Relaxed surfaces of AlO5Be3Ag (R3m)

Miller indices refer to the conventional cell with roughly a = 2.8 Å, c = 38.0 Å. A slab's termination, or an adsorbate's site, needn't be the most stable one. Unless it was free, the lattice is the bulk crystal's, which may come from another functional.

A (10-11) slab (5 Ag, 5 Al, 15 Be and 25 O atoms), relaxed in r2SCAN with the first 17 atoms held:
50
Lattice="2.7763 0 0 -1.3881 12.6996 0 0 0 25.4735" pbc="T T F"
Be 0 7.126 10.699
O 0 5.485 10.803
Be 0 2.812 10.972
O 0 1.183 11.075
O 0 11.967 11.999
Ag 0 9.856 12.133
O 0 7.719 12.268
Be 0 5.065 12.436
O 0 3.43 12.539
Al 0 0.294 12.737
Be 1.388 7.278 13.099
O 1.388 5.636 13.202
Be 1.388 2.964 13.371
O 1.388 1.335 13.474
O 1.388 12.119 14.399
Ag 1.388 10.008 14.532
O 1.388 7.871 14.667
Ag 0 9.596 7.103
O 0 11.71 7.05
O 0 7.594 7.648
O 0 3.208 7.915
Al 1.388 12.506 7.862
Be 0 4.708 8.034
Be 1.388 7.127 8.285
O 1.388 0.983 8.544
Be 1.388 2.634 8.472
O 1.388 5.395 8.452
Ag 1.388 9.672 9.628
O 1.388 11.804 9.59
O 1.388 7.578 9.974
Be 1.388 4.904 10.094
O 1.388 3.282 10.226
Al 1.388 0.156 10.27
Be 1.388 5.239 14.775
O 1.388 3.581 14.935
Al 1.388 0.429 15.118
Be 0 7.415 15.374
O 0 5.785 15.524
Be 0 3.123 15.649
O 0 1.499 15.865
O 0 12.353 17.014
O 0 8.046 17.052
Ag 0 10.215 17.067
Be 0 5.392 17.189
O 0 3.715 17.294
Be 1.388 7.405 17.484
Al 0 0.793 17.561
Be 1.388 3.161 17.831
O 1.388 5.935 17.792
O 1.388 1.71 18.328

A (11-20) slab (8 Ag, 8 Al, 24 Be and 40 O atoms), relaxed in r2SCAN:
80
Lattice="4.8087 0 0 1.6029 12.6743 0 0 0 24.117" pbc="T T F"
Ag 4.884 9.656 6.974
O 5.017 11.775 6.951
O 1.493 1.011 7.101
Al 0.037 0.034 7.29
O 4.828 3.194 7.373
O 1.514 5.381 7.397
O 4.841 7.597 7.367
Be 1.38 2.501 7.508
Be 4.962 4.697 7.57
Be 1.378 6.891 7.588
Ag 2.448 9.559 8.428
Al 4.061 12.636 8.388
O 2.489 11.671 8.489
O 3.996 0.998 8.557
Be 3.965 2.636 8.612
O 2.378 3.118 8.611
Be 2.393 4.795 8.616
Be 3.989 7.006 8.619
O 3.974 5.318 8.654
O 2.405 7.453 8.666
O 1.611 0.952 9.926
Ag 4.845 9.558 9.887
O 4.847 11.683 9.88
Be 1.585 2.583 10.024
O 4.79 3.115 10.022
O 1.586 5.277 10.036
O 4.811 7.419 10.035
Al 1.634 12.637 9.975
Be 4.794 4.769 10.052
Be 1.593 6.937 10.059
Ag 2.436 9.548 11.341
Al 4.033 12.628 11.319
O 4.023 0.943 11.364
Be 3.999 2.577 11.374
O 2.396 3.095 11.37
Be 2.391 4.748 11.375
O 3.985 5.27 11.385
Be 4.003 6.931 11.376
O 2.412 7.415 11.385
O 2.431 11.663 11.357
Be 1.594 2.577 12.743
O 4.8 3.095 12.747
Be 4.795 4.748 12.742
O 1.581 5.27 12.732
Be 1.599 6.931 12.741
O 4.816 7.415 12.732
O 1.619 0.943 12.753
Ag 4.84 9.548 12.776
O 4.836 11.663 12.76
Al 1.629 12.628 12.798
Be 3.989 2.583 14.093
O 2.386 3.115 14.095
Be 2.389 4.769 14.065
O 3.99 5.277 14.081
Be 3.997 6.937 14.058
O 2.407 7.419 14.082
Al 4.039 12.637 14.142
O 4.015 0.952 14.191
Ag 2.441 9.558 14.23
O 2.443 11.683 14.237
Be 1.561 2.636 15.505
O 4.783 3.118 15.506
Be 4.798 4.795 15.501
O 1.57 5.318 15.463
Be 1.585 7.006 15.498
O 4.809 7.453 15.451
O 1.592 0.998 15.56
O 4.893 11.671 15.628
Ag 4.852 9.559 15.689
Al 1.656 12.636 15.729
Be 2.557 4.697 16.547
Be 3.782 6.891 16.528
Be 3.784 2.501 16.609
O 2.423 3.194 16.744
O 3.919 5.381 16.72
O 2.436 7.597 16.75
Al 2.442 0.034 16.827
O 3.898 1.011 17.016
Ag 2.479 9.656 17.143
O 2.612 11.775 17.166

A (01-12) slab (5 Ag, 5 Al, 15 Be and 25 O atoms), relaxed in r2SCAN with the first 20 atoms held:
50
Lattice="2.7763 0 0 0 12.7752 0 0 0 26.7913" pbc="T T F"
O 0 2.505 11.163
Be 0 4.13 11.368
O 1.388 0.271 11.688
O 0 6.769 11.702
Be 1.388 1.891 11.893
Ag 0 8.893 11.971
O 1.388 4.547 12.229
O 0 10.991 12.236
Be 1.388 6.179 12.435
Al 1.388 11.861 13.154
O 1.388 2.203 13.548
Be 1.388 3.828 13.754
O 1.388 6.467 14.087
O 0 12.744 14.073
Be 0 1.589 14.278
Ag 1.388 8.591 14.356
O 0 4.245 14.614
O 1.388 10.689 14.621
Be 0 5.877 14.821
Al 0 11.559 15.539
Ag 0 9.774 7.1
O 0 11.886 7.282
Al 1.388 12.437 8.304
O 1.388 2.856 8.912
O 0 0.587 9.22
Be 1.388 4.296 9.311
Be 0 2.219 9.446
O 1.388 7.149 9.411
Ag 1.388 9.183 9.48
O 0 4.9 9.848
O 1.388 11.29 9.786
Be 0 6.591 10.025
Al 0 12.178 10.735
O 0 1.91 15.907
Be 0 3.585 16.114
O 0 6.221 16.415
O 1.388 12.472 16.44
Be 1.388 1.353 16.566
O 1.388 3.982 16.889
Ag 0 8.294 16.957
Be 1.388 5.651 17.12
O 0 10.436 17.226
Al 1.388 11.465 17.989
O 1.388 1.63 18.26
Be 1.388 3.361 18.504
Be 0 0.994 18.696
O 1.388 5.963 18.715
O 0 12.235 18.891
Be 0 5.314 19.087
O 0 3.768 19.162

A (11-23) slab (8 Ag, 8 Al, 24 Be and 40 O atoms), relaxed in r2SCAN with the first 30 atoms held:
80
Lattice="4.8087 0 0 -0.8014 12.75 0 0 0 25.2088" pbc="T T F"
Be 2.404 4.289 10.587
O 4.007 4.808 10.644
Be 4.007 6.443 10.823
O 2.404 6.933 10.876
Ag 2.404 9.061 11.109
O 2.404 11.164 11.34
Al 4.007 12.136 11.446
O 1.603 0.372 11.554
Be 1.603 1.995 11.732
O 0 2.51 11.788
Be 0 4.138 11.967
O 1.603 4.657 12.023
Be 1.603 6.292 12.203
O 0 6.782 12.256
Ag 0 8.91 12.489
O 0 11.013 12.72
Al 1.603 11.985 12.826
O 4.007 0.221 12.934
Be 4.007 1.844 13.112
O 2.404 2.358 13.168
Be 2.404 3.987 13.347
O 4.007 4.506 13.403
Be 4.007 6.141 13.582
O 2.404 6.631 13.636
Ag 2.404 8.759 13.869
O 2.404 10.862 14.099
Al 4.007 11.834 14.206
O 1.603 0.07 14.314
Be 1.603 1.693 14.492
O 0 2.207 14.548
O 0.206 11.732 7.009
O 3.881 0.85 7.334
Al 1.626 12.594 7.388
O 2.425 3 7.823
Be 3.78 2.277 7.876
O 3.94 5.162 8.047
Be 2.569 4.473 8.139
Ag 2.398 9.377 8.141
O 2.43 7.317 8.232
Be 3.796 6.643 8.378
Al -0.727 12.386 8.421
O 2.485 11.445 8.503
O 1.599 0.695 8.797
Be 1.56 2.296 8.982
O -0.024 2.791 9.042
Be 0.004 4.443 9.188
O 1.579 4.98 9.297
Be 1.581 6.655 9.42
O -0.003 7.127 9.526
Ag -0.005 9.263 9.582
O 0.024 11.329 9.91
Al 1.627 12.279 10.038
O 4 0.511 10.165
Be 3.991 2.106 10.38
O 2.393 2.662 10.454
Be 0 3.856 14.657
O 1.598 4.37 14.753
Be 1.594 6.023 14.894
O -0.002 6.486 14.991
Ag 0.015 8.582 15.325
O 0.059 10.696 15.554
Al 1.625 11.664 15.697
O 3.175 12.686 15.72
Be 3.976 1.585 15.862
O 2.388 2.049 15.932
Be 2.404 3.717 16.088
O 3.975 4.241 16.117
Be 3.98 5.902 16.334
O 2.402 6.426 16.37
Ag 2.435 8.548 16.825
Al 4.031 11.598 16.861
Be 1.383 1.32 16.952
Be 0.162 3.508 17.124
O 2.592 10.633 17.103
O 0.022 1.988 17.173
O 0.684 12.534 17.154
Be 1.398 5.669 17.342
O 1.538 4.151 17.371
O 0.021 6.256 17.665
Ag 0.009 8.282 18.21
